Relaxed structures from a DFT study of S substituting for Si at the (101) twin boundary in MnP-type NiSi

They can include metastable forms and reference structures, such as a clean host or a free molecule. Learned potentials proposed many of the starting structures, and made any amorphous part.

A bicrystal and its third vector (Ni112SSi111), relaxed in r2SCAN:
224
Lattice="6.6893 7.5588 0.0051 -6.6893 7.5588 0.0035 0.0032 0.0151 26.677" pbc="T T T"
Si -4.181 5.13 0.2
Si 2.508 5.128 0.206
Si -0.839 4.469 0.295
Ni -2.247 6.39 0.34
Ni 0.574 6.389 0.345
Ni 4.444 6.389 0.344
Si -0.835 12.027 0.302
Ni 0.573 13.949 0.344
Ni -2.64 4.142 1.697
Ni 0.961 4.143 1.701
Ni -2.636 11.7 1.702
Ni 0.966 11.7 1.699
Si 0.839 1.826 1.822
Ni -4.184 7.778 1.782
Ni 2.508 7.777 1.778
Si -2.514 9.381 1.822
Si 0.841 9.382 1.819
Si 4.175 9.384 1.822
Ni -0.836 7.819 1.911
Ni 5.853 7.822 1.91
Si -2.507 6.309 2.579
Si 0.831 6.307 2.584
Si 4.184 6.307 2.584
Si 0.832 13.865 2.584
Si -0.838 4.374 3.188
Si -0.835 11.93 3.191
Si 2.509 4.405 3.317
Si 2.506 11.965 3.321
Si -4.184 8.867 3.828
Si 2.51 8.865 3.826
Si -0.838 1.305 3.884
Si -0.837 8.862 3.886
Ni -2.504 2.87 4.026
Ni 0.828 2.871 4.028
Ni -2.504 10.427 4.026
Ni 0.831 10.426 4.023
Ni -4.182 6.614 4.13
Ni -0.837 6.578 4.133
Ni 2.506 6.612 4.134
Ni -0.836 14.138 4.141
Ni -0.837 4.367 5.493
Ni 2.51 4.369 5.55
Ni -5.847 8.22 5.464
Ni -2.517 8.209 5.456
Ni 0.844 8.211 5.455
Ni 4.172 8.216 5.462
Ni -0.836 11.926 5.493
Ni 2.504 11.927 5.554
Si -2.508 5.945 5.676
Si 0.833 5.952 5.691
Si 4.178 5.951 5.676
Si 0.838 13.518 5.689
Si -2.51 2.861 6.298
Si 0.833 2.868 6.3
Si -2.504 10.411 6.289
Si 0.833 10.414 6.288
Si -4.181 8.491 7.028
Si -0.834 8.479 7.022
Si 2.499 8.489 7.032
Si 5.857 8.5 7.026
Si -0.837 5.391 7.624
Si -0.832 12.952 7.597
Si -4.207 5.392 7.678
Si 2.526 5.398 7.674
Ni -5.862 6.986 7.825
Ni -2.516 6.974 7.781
Ni 0.838 6.975 7.818
Ni 4.195 6.986 7.791
Ni -0.839 3.127 7.871
Ni 2.521 3.138 7.867
Ni -0.838 10.693 7.858
Ni 2.499 10.693 7.877
Ni -2.498 4.738 9.185
Ni 0.824 4.766 9.182
Ni -2.464 12.329 9.208
Ni 0.78 12.356 9.217
Ni -4.153 8.5 9.291
Ni -0.83 8.463 9.293
Ni 2.464 8.505 9.301
Ni 5.864 8.47 9.308
Si 0.806 10.056 9.447
Si 0.847 2.487 9.45
Si -2.485 10.047 9.464
Si 4.174 10.04 9.489
Si -2.505 6.938 10.015
Si 4.136 7.034 10.008
Si 0.828 6.965 10.12
Si -5.794 7.051 10.11
Si -0.83 5.048 10.744
Si -4.174 5.055 10.73
Si 2.491 5.056 10.731
S -0.852 12.608 10.855
Ni 0.834 3.537 11.431
Ni 0.817 11.119 11.432
Si -0.836 1.958 11.509
Ni -2.496 3.571 11.511
Si -0.847 9.498 11.503
Si -4.166 9.55 11.514
Si 2.5 9.561 11.53
Ni -2.503 11.137 11.492
Ni -4.055 7.23 11.631
Ni -0.945 7.207 11.629
Ni 2.601 7.227 11.622
Ni 5.757 7.198 11.606
Ni -0.607 4.963 12.987
Ni 2.3 4.984 12.986
Ni 2.301 12.521 12.983
Ni -0.658 12.564 13.012
Si -2.5 6.307 13.141
Si -5.829 6.884 13.074
Si 0.835 6.871 13.065
Si 4.142 6.467 13.188
Si -2.501 10.129 13.532
Si 4.19 10.13 13.539
Si 0.839 3.108 13.632
Si 0.845 10.662 13.637
Ni -0.618 1.175 13.683
Ni 2.305 8.745 13.691
Ni -4.403 8.77 13.686
Ni -0.6 8.763 13.684
Ni -0.94 3.458 15.047
Ni 2.629 3.462 15.046
Ni -0.947 11.028 15.046
Ni -2.499 7.374 15.14
Ni 2.622 11.018 15.051
Si -4.173 5.773 15.151
Si -0.832 5.77 15.159
Si 2.514 5.775 15.167
Ni 4.179 7.393 15.202
Si -0.838 13.348 15.182
Ni -5.839 7.347 15.255
Ni 0.835 7.344 15.254
Si -0.823 1.3 15.932
Si -4.172 8.857 15.933
Si -0.83 8.861 15.928
Si 2.502 8.861 15.941
Si 0.843 3.224 16.549
Si 0.839 10.788 16.549
Si -2.502 3.196 16.653
Si -2.502 10.757 16.662
Si -2.501 6.291 17.179
Si 0.839 6.294 17.23
Si 4.183 6.286 17.209
Si 0.846 13.853 17.235
Ni -0.825 4.73 17.373
Ni 2.504 4.727 17.379
Ni -0.822 12.288 17.38
Ni 2.511 12.289 17.376
Ni 0.846 1.019 17.487
Ni -2.498 8.547 17.483
Ni 0.833 8.58 17.486
Ni 4.187 8.55 17.49
Ni -4.167 6.943 18.801
Ni -0.835 6.94 18.805
Ni 2.511 6.943 18.808
Ni 5.858 6.939 18.811
Ni -2.503 3.229 18.883
Ni 0.842 3.23 18.853
Ni -2.503 10.792 18.893
Ni 0.841 10.79 18.854
Si -0.826 1.641 19.036
Si -4.174 9.208 19.032
Si -0.831 9.202 19.047
Si 2.51 9.207 19.029
Si -4.176 4.74 19.639
Si -0.828 4.733 19.643
Si 2.509 4.74 19.647
Si -0.826 12.293 19.653
Si -5.848 6.672 20.373
Si -2.5 6.664 20.377
Si 0.836 6.67 20.381
Si 4.188 6.668 20.38
Si 0.84 2.204 20.984
Si -2.502 9.759 20.999
Si 0.84 9.764 20.985
Si 4.188 9.756 20.996
Ni -4.174 8.175 21.138
Ni 2.513 8.175 21.135
Ni -2.508 4.462 21.216
Ni 0.845 4.465 21.219
Ni -0.831 8.176 21.179
Ni 5.86 8.175 21.176
Ni -2.508 12.023 21.223
Ni 0.848 12.025 21.217
Ni -0.83 2.827 22.534
Ni 2.512 2.863 22.543
Ni -0.829 10.387 22.541
Ni 2.513 10.421 22.544
Ni -5.852 6.677 22.644
Ni -2.498 6.678 22.644
Ni 4.191 6.677 22.648
Ni 0.835 6.678 22.65
Si -4.175 5.114 22.841
Si -0.832 5.113 22.786
Si 2.513 5.115 22.846
Si -0.83 12.674 22.794
Si -4.176 8.215 23.365
Si 2.514 8.214 23.362
Si -0.83 8.181 23.485
Si 5.859 8.18 23.481
Si 0.837 2.556 24.092
Si -2.5 10.118 24.095
Si 0.838 10.116 24.092
Si 4.19 10.116 24.093
Ni -0.83 4.071 24.764
Si -2.508 5.633 24.85
Ni -0.829 11.63 24.771
Ni 2.512 4.028 24.897
Si 0.846 5.634 24.854
Si 4.181 5.633 24.853
Ni 2.513 11.587 24.897
Si 0.847 13.193 24.854
Ni 4.06 7.95 24.977
Ni -5.721 7.951 24.981
Ni -2.629 7.951 24.98
Ni 0.968 7.95 24.977
Ni -2.24 2.641 26.328
Ni 0.579 2.642 26.333
Ni -2.24 10.2 26.335
Ni 0.58 10.199 26.332
Si -0.831 8.278 26.381
Si 5.859 8.278 26.378
Si -4.175 8.939 26.471
Si 2.515 8.938 26.467

A bicrystal and its third vector (Ni56SSi55), relaxed in r2SCAN:
112
Lattice="6.6893 0 0.0012 0 7.5588 0.007 0.0049 0.0245 26.7101" pbc="T T T"
Si 2.508 5.106 0.205
Si 5.852 4.462 0.299
Ni 0.58 6.38 0.345
Ni 4.434 6.38 0.345
Ni 0.962 4.133 1.702
Ni 4.053 4.133 1.702
Ni 2.507 0.208 1.784
Si 0.839 1.815 1.821
Si 4.176 1.814 1.821
Ni 5.852 0.25 1.908
Si 0.831 6.298 2.586
Si 4.182 6.298 2.586
Si 5.852 4.365 3.189
Si 2.507 4.397 3.324
Si 2.507 1.301 3.823
Si 5.851 1.295 3.885
Ni 0.829 2.861 4.025
Ni 4.185 2.861 4.027
Ni 2.507 6.605 4.138
Ni 5.852 6.57 4.138
Ni 0.844 0.648 5.458
Ni 4.169 0.647 5.46
Ni 5.852 4.361 5.489
Ni 2.506 4.363 5.561
Si 0.837 5.946 5.688
Si 4.177 5.941 5.681
Si 0.832 2.852 6.29
Si 4.182 2.851 6.292
Si 2.503 0.921 7.027
Si 5.854 0.928 7.018
Si 5.853 5.383 7.593
Si 2.502 5.385 7.708
Ni 0.827 6.974 7.82
Ni 4.187 6.972 7.798
Ni 2.506 3.129 7.872
Ni 5.852 3.123 7.865
Ni 0.777 4.784 9.209
Ni 4.229 4.77 9.2
Ni 5.86 0.889 9.299
Ni 2.5 0.962 9.291
Si 0.816 2.491 9.461
Si 4.198 2.481 9.46
Si 4.137 7.024 10.031
Si 0.884 7.032 10.092
Si 2.505 5.07 10.728
S 5.843 5.051 10.866
Ni 0.817 3.573 11.445
Si 5.85 1.933 11.518
Ni 4.195 3.58 11.456
Si 2.509 2.026 11.55
Ni 2.57 7.246 11.63
Ni 5.798 7.191 11.611
Ni 2.419 4.972 12.991
Ni 5.941 4.99 13.027
Si 0.858 6.83 13.133
Si 4.157 6.634 13.199
Si 4.193 2.778 13.544
Si 0.847 3.049 13.62
Ni 2.405 1.198 13.709
Ni 5.977 1.172 13.701
Ni 2.584 3.475 15.078
Ni 5.795 3.481 15.075
Si 2.519 5.784 15.173
Si 5.857 5.795 15.198
Ni 0.848 7.371 15.28
Ni 4.186 7.394 15.261
Si 2.515 1.321 15.965
Si 5.866 1.323 15.954
Si 0.843 3.232 16.596
Si 4.192 3.216 16.666
Si 4.189 6.293 17.245
Si 0.848 6.302 17.252
Ni 2.512 4.734 17.408
Ni 5.87 4.737 17.41
Ni 0.842 1.025 17.515
Ni 4.195 1.009 17.519
Ni 5.863 6.946 18.844
Ni 2.518 6.95 18.84
Ni 0.845 3.237 18.889
Ni 4.191 3.238 18.911
Si 5.865 1.649 19.073
Si 2.517 1.657 19.058
Si 2.516 4.745 19.675
Si 5.866 4.74 19.681
Si 0.843 6.678 20.413
Si 4.193 6.676 20.412
Si 0.844 2.212 21.017
Si 4.192 2.208 21.025
Ni 2.518 0.626 21.168
Ni 5.863 0.626 21.209
Ni 0.852 4.474 21.251
Ni 4.185 4.472 21.251
Ni 5.864 2.836 22.571
Ni 2.517 2.87 22.577
Ni 0.84 6.685 22.682
Ni 4.196 6.685 22.681
Si 5.862 5.122 22.825
Si 2.518 5.123 22.88
Si 2.518 0.663 23.396
Si 5.863 0.63 23.515
Si 0.841 2.564 24.127
Si 4.194 2.565 24.126
Ni 5.863 4.078 24.803
Ni 2.517 4.035 24.926
Si 0.85 5.642 24.889
Si 4.186 5.641 24.889
Ni 0.97 0.399 25.01
Ni 4.066 0.399 25.01
Si 5.862 0.73 26.414
Ni 0.589 2.651 26.367
Ni 4.446 2.651 26.366
Si 2.518 1.378 26.504
